Relaxed surfaces of GeInHf2Te2 (P63/mmc)

Miller indices refer to the conventional cell with roughly a = 3.9 Å, c = 23.1 Å. A slab's termination, or an adsorbate's site, needn't be the most stable one. Unless it was free, the lattice is the bulk crystal's, which may come from another functional.

A (0001) slab (4 Ge, 8 Hf, 4 In and 8 Te atoms), relaxed in r2SCAN:
24
Lattice="3.9475 0 0 0 6.8373 0 0 0 37.9804" pbc="T T F"
In 0 0.042 7.87
Te 0 2.307 9.949
Te 1.974 5.668 9.952
Hf 1.974 1.143 11.767
Hf 0 4.548 11.83
Ge 1.974 3.413 13.234
Ge 0 6.835 13.223
Hf 0 2.271 14.658
Hf 1.974 5.695 14.669
Te 1.974 1.137 16.506
Te 0 4.551 16.507
In 1.974 3.415 19.017
In 0 6.834 18.963
Te 1.974 1.132 21.474
Te 0 4.555 21.475
Hf 0 2.277 23.312
Hf 1.974 5.689 23.323
Ge 0 6.831 24.746
Ge 1.974 3.416 24.757
Hf 1.974 1.13 26.151
Hf 0 4.561 26.213
Te 0 2.249 28.029
Te 1.974 5.725 28.031
In 1.974 3.461 30.111

A (10-10) slab (8 Ge, 16 Hf, 8 In and 16 Te atoms), relaxed in r2SCAN:
48
Lattice="3.9475 0 0 0 22.9804 0 0 0 29.8141" pbc="T T F"
Te 1.974 3.095 7.386
Te 1.974 8.395 7.386
Hf 0 1.824 9.005
Hf 0 9.666 9.005
In 1.974 5.745 9.139
Ge 1.974 0.179 9.792
Ge 1.974 11.311 9.792
In 1.974 17.235 9.777
Hf 0 12.575 11.069
Hf 0 21.896 11.069
Te 0 3.569 11.159
Te 0 7.921 11.159
Te 1.974 14.625 11.671
Te 1.974 19.846 11.671
Hf 1.974 1.625 12.221
Hf 1.974 9.866 12.221
In 0 17.235 12.822
Ge 0 0.165 13.319
Ge 0 11.325 13.319
In 0 5.745 13.558
Hf 1.974 12.928 14.177
Hf 1.974 21.543 14.177
Te 1.974 3.331 14.599
Te 1.974 8.16 14.599
Te 0 14.821 15.215
Te 0 19.65 15.215
Hf 0 1.438 15.637
Hf 0 10.052 15.637
In 1.974 17.235 16.256
Ge 1.974 11.655 16.495
Ge 1.974 22.815 16.495
In 1.974 5.745 16.992
Hf 0 13.115 17.593
Hf 0 21.356 17.593
Te 0 3.135 18.143
Te 0 8.355 18.143
Hf 1.974 1.085 18.745
Hf 1.974 10.405 18.745
Te 1.974 15.059 18.655
Te 1.974 19.412 18.655
In 0 5.745 20.037
Ge 0 11.669 20.022
Ge 0 22.801 20.022
In 0 17.235 20.675
Hf 1.974 13.314 20.809
Hf 1.974 21.157 20.809
Te 0 14.585 22.428
Te 0 19.885 22.428

A (10-13) slab (8 Ge, 16 Hf, 8 In and 16 Te atoms), relaxed in r2SCAN with the first 29 atoms held:
48
Lattice="3.9475 0 0 1.9737 25.1651 0 0 0 31.1994" pbc="T T F"
Hf 1.974 22.758 12.021
Hf 1.974 6.863 12.414
Hf 3.947 9.943 12.541
Ge 3.947 20.985 12.478
Hf 1.974 19.213 12.935
Te 3.947 17.064 13.223
In 1.974 14.346 13.258
Te 1.974 4.249 13.744
Ge 3.947 7.706 14.039
Te 1.974 11.163 14.334
In 1.974 1.067 14.819
Te 1.974 23.514 14.854
Hf 3.947 21.365 15.143
Hf 3.947 5.469 15.536
Ge 1.974 19.592 15.6
Hf 1.974 8.55 15.663
Hf 3.947 17.82 16.057
Te 1.974 15.67 16.345
In 3.947 12.953 16.38
Te 3.947 2.856 16.866
Ge 1.974 6.313 17.161
Te 3.947 9.77 17.456
In 1.974 24.838 17.941
Te 3.947 22.121 17.976
Hf 1.974 19.971 18.265
Hf 1.974 4.076 18.658
Ge 3.947 18.199 18.722
Hf 3.947 7.157 18.785
Hf 1.974 16.426 19.178
Te 1.974 7.848 7.408
Te 3.947 0.592 7.943
In 1.974 4.935 8.105
Hf 3.947 23.983 9.096
Ge 1.974 22.205 9.264
Hf 3.947 8.201 9.485
Te 1.974 18.415 10.044
Hf 3.947 20.498 9.972
In 3.947 2.078 10.572
Te 3.947 5.631 10.565
Ge 1.974 9.324 10.887
Te 3.947 24.963 11.72
In 1.974 12.615 18.992
Ge 3.947 4.723 20.303
Te 3.947 14.724 20.403
Te 1.974 8.475 20.617
Hf 1.974 5.883 21.679
In 3.947 9.055 23.092
Te 3.947 6.147 23.765

A (10-13) slab (12 Ge, 24 Hf, 12 In and 24 Te atoms), relaxed in r2SCAN with the first 29 atoms held:
72
Lattice="3.9475 0 0 1.9737 25.1651 0 0 0 37.4431" pbc="T T F"
Hf 3.947 21.365 15.143
Hf 3.947 5.469 15.536
Ge 1.974 19.592 15.6
Hf 1.974 8.55 15.663
Hf 3.947 17.82 16.057
Te 1.974 15.67 16.345
In 3.947 12.953 16.38
Te 3.947 2.856 16.866
Ge 1.974 6.313 17.161
Te 3.947 9.77 17.456
In 1.974 24.838 17.941
Te 3.947 22.121 17.976
Hf 1.974 19.971 18.265
Hf 1.974 4.076 18.658
Ge 3.947 18.199 18.722
Hf 3.947 7.157 18.785
Hf 1.974 16.426 19.178
In 1.974 11.559 19.502
Te 3.947 14.277 19.467
Te 1.974 1.462 19.987
Ge 3.947 4.92 20.282
Te 1.974 8.377 20.578
Te 1.974 20.727 21.098
In 3.947 23.445 21.063
Hf 3.947 18.578 21.387
Hf 3.947 2.683 21.78
Ge 1.974 16.806 21.843
Hf 1.974 5.763 21.907
Hf 3.947 15.033 22.3
Te 1.974 7.922 7.49
Te 3.947 0.534 7.941
In 1.974 4.996 8.139
Hf 3.947 23.937 9.11
Ge 1.974 22.159 9.276
Hf 3.947 8.228 9.575
Te 1.974 18.384 10.043
Hf 3.947 20.479 10.016
In 3.947 2.025 10.558
Te 3.947 5.64 10.597
Ge 1.974 9.316 11
Te 3.947 24.917 11.728
Hf 1.974 22.695 12.027
Hf 1.974 6.895 12.457
Ge 3.947 20.969 12.546
Hf 3.947 9.824 12.716
Hf 1.974 19.203 12.888
In 1.974 14.662 13.231
Te 3.947 17.077 13.226
Te 1.974 4.281 13.71
Ge 3.947 7.661 14.096
Te 1.974 11.258 14.292
In 1.974 1.237 14.784
Te 1.974 23.522 14.821
Te 1.974 12.857 22.642
In 3.947 9.824 22.675
Te 1.974 25.153 23.152
Ge 1.974 3.578 23.349
Te 3.947 6.92 23.734
In 1.974 21.787 24.09
Hf 1.974 17.217 24.351
Te 3.947 19.343 24.37
Hf 1.974 1.419 24.733
Hf 3.947 4.324 25.007
Ge 3.947 15.623 25.115
In 1.974 10.23 25.225
Hf 1.974 13.891 25.221
Ge 3.947 1.92 26.449
Te 3.947 12.174 26.554
Te 1.974 5.649 26.854
Hf 1.974 3.038 27.853
In 3.947 6.175 29.335
Te 3.947 3.252 29.947

A (10-11) slab (8 Ge, 16 Hf, 8 In and 16 Te atoms), relaxed in r2SCAN with the first 30 atoms held:
48
Lattice="3.9475 0 0 1.9737 23.2333 0 0 0 32.1076" pbc="T T F"
Te 3.947 19.153 11.808
Te 3.947 7.453 12.372
Hf 1.974 0.578 12.501
In 1.974 16.545 12.572
Hf 3.947 12.111 13.065
Ge 1.974 22.227 13.417
Hf 1.974 9.11 13.77
In 3.947 4.677 14.263
Hf 3.947 20.643 14.334
Te 1.974 13.768 14.463
Te 1.974 2.068 15.027
Ge 3.947 10.359 15.108
Te 1.974 18.65 15.19
Te 1.974 6.95 15.753
Hf 3.947 0.075 15.883
In 3.947 16.042 15.954
Hf 1.974 11.608 16.446
Ge 3.947 21.724 16.799
Hf 3.947 8.607 17.152
In 1.974 4.173 17.644
Hf 1.974 20.14 17.715
Te 3.947 13.265 17.845
Te 3.947 1.565 18.408
Ge 1.974 9.856 18.49
Te 3.947 18.147 18.571
Te 3.947 6.447 19.135
In 1.974 15.539 19.335
Hf 3.947 22.806 19.264
Hf 3.947 11.105 19.828
Ge 1.974 21.221 20.18
Te 1.974 2.398 7.769
In 3.947 6.664 8.603
Te 1.974 8.992 8.609
Hf 3.947 1.002 9.371
In 1.974 4.48 9.845
Ge 3.947 22.55 9.955
Hf 3.947 9.654 10.677
Hf 1.974 21.165 11.113
Te 3.947 2.635 11.643
Ge 1.974 11.109 11.638
Hf 1.974 8.169 20.387
Hf 3.947 19.526 20.933
Te 1.974 12.83 21.276
Ge 3.947 9.171 21.887
Te 1.974 17.874 22.15
Hf 1.974 10.605 22.969
In 3.947 14.184 23.499
Te 3.947 11.477 24.878

A (10-12) slab (8 Ge, 16 Hf, 8 In and 16 Te atoms), relaxed in r2SCAN with the first 30 atoms held:
48
Lattice="3.9475 0 0 0 23.976 0 0 0 31.0682" pbc="T T F"
Te 0 18.235 11.869
Hf 0 11.086 12.12
In 0 3.557 12.257
In 1.974 15.545 12.257
Hf 1.974 8.015 12.395
Te 1.974 0.867 12.646
Hf 0 22.749 13.212
Te 1.974 12.53 13.738
Ge 0 9.063 13.896
Ge 1.974 21.051 13.896
Te 1.974 5.597 14.053
Hf 0 19.353 14.579
Te 1.974 17.26 15.146
Hf 1.974 10.111 15.396
In 1.974 2.582 15.534
In 0 14.57 15.534
Hf 0 7.04 15.672
Te 0 23.868 15.923
Hf 1.974 21.774 16.489
Te 0 11.555 17.015
Ge 1.974 8.088 17.172
Ge 0 20.076 17.172
Te 0 4.622 17.33
Hf 1.974 18.378 17.856
Te 0 16.285 18.422
Hf 0 9.136 18.673
In 0 1.607 18.811
In 1.974 13.595 18.811
Hf 1.974 6.066 18.948
Te 1.974 22.893 19.199
Te 1.974 8.306 7.331
In 1.974 5.437 8.35
Te 0 1.617 9.157
Hf 0 8.933 9.329
Hf 1.974 23.769 10.115
Ge 0 21.942 10.498
Ge 1.974 10.243 10.565
Te 0 6.511 10.721
Hf 1.974 20.363 11.44
Hf 0 20.764 19.628
Te 1.974 10.641 20.347
Ge 0 6.908 20.503
Ge 1.974 19.186 20.571
Hf 0 17.358 20.953
Hf 1.974 8.219 21.739
Te 1.974 15.535 21.911
In 0 11.715 22.718
Te 0 8.845 23.737

A (20-23) slab (14 Ge, 28 Hf, 14 In and 28 Te atoms), relaxed in r2SCAN with the first 53 atoms held:
84
Lattice="3.9475 0 0 1.9737 47.0912 0 0 0 30.886" pbc="T T F"
Hf 3.947 11.62 11.862
Hf 3.947 23.33 12.14
Ge 3.947 33.643 12.106
Hf 3.947 43.956 12.073
Hf 1.974 8.575 12.351
In 3.947 4.118 12.524
Te 1.974 30.196 12.505
Te 1.974 41.907 12.783
Ge 1.974 21.684 12.941
Te 1.974 1.461 13.098
Te 1.974 13.172 13.376
In 3.947 39.25 13.358
Hf 1.974 34.793 13.531
Hf 3.947 20.038 13.741
Ge 3.947 9.725 13.775
Hf 1.974 46.504 13.809
Hf 3.947 31.749 14.019
Te 1.974 6.278 14.173
In 1.974 27.291 14.192
Te 1.974 17.989 14.451
Ge 3.947 44.858 14.609
Te 3.947 24.635 14.767
In 3.947 15.333 15.026
Te 3.947 36.346 15.045
Hf 1.974 10.875 15.199
Ge 1.974 32.899 15.443
Hf 1.974 43.211 15.409
Hf 1.974 22.586 15.477
Hf 3.947 7.831 15.687
Te 3.947 29.452 15.841
In 1.974 3.374 15.86
Te 3.947 41.162 16.119
Ge 3.947 20.94 16.277
Te 3.947 0.717 16.435
Te 3.947 12.428 16.713
In 1.974 38.506 16.694
Hf 3.947 34.048 16.867
Ge 1.974 8.981 17.111
Hf 1.974 19.293 17.077
Hf 3.947 45.759 17.145
Hf 1.974 31.004 17.355
Te 3.947 5.534 17.51
In 3.947 26.547 17.528
Te 3.947 17.245 17.788
Ge 1.974 44.113 17.945
Te 1.974 23.89 18.103
In 1.974 14.588 18.363
Te 1.974 35.601 18.381
Hf 3.947 10.131 18.535
Hf 3.947 42.467 18.746
Hf 3.947 21.841 18.814
Ge 3.947 32.154 18.78
Hf 1.974 7.086 19.024
Te 1.974 8.505 7.278
Te 3.947 25.519 7.536
In 1.974 29.625 8.406
In 1.974 5.709 8.503
Te 3.947 31.95 8.794
Hf 1.974 24.018 9.036
Hf 3.947 9.274 9.224
Ge 3.947 22.298 9.497
Te 3.947 1.988 9.591
In 3.947 27.455 9.762
Ge 1.974 10.668 10.368
Hf 1.974 20.85 10.538
Hf 1.974 0.213 10.651
Te 3.947 6.96 10.787
Te 3.947 18.747 10.934
Hf 1.974 32.418 10.908
Ge 1.974 45.494 11.105
Te 1.974 25.464 11.423
In 1.974 16.391 11.717
Ge 1.974 20.29 19.768
Te 1.974 40.823 19.935
Hf 1.974 33.398 20.039
Te 1.974 11.752 20.099
Hf 3.947 18.485 20.244
Ge 3.947 8.053 20.515
In 3.947 36.975 20.622
Te 1.974 16.721 21.308
Hf 1.974 9.44 21.665
Te 3.947 34.223 21.962
In 3.947 12.99 22.391
Te 3.947 10.202 23.615
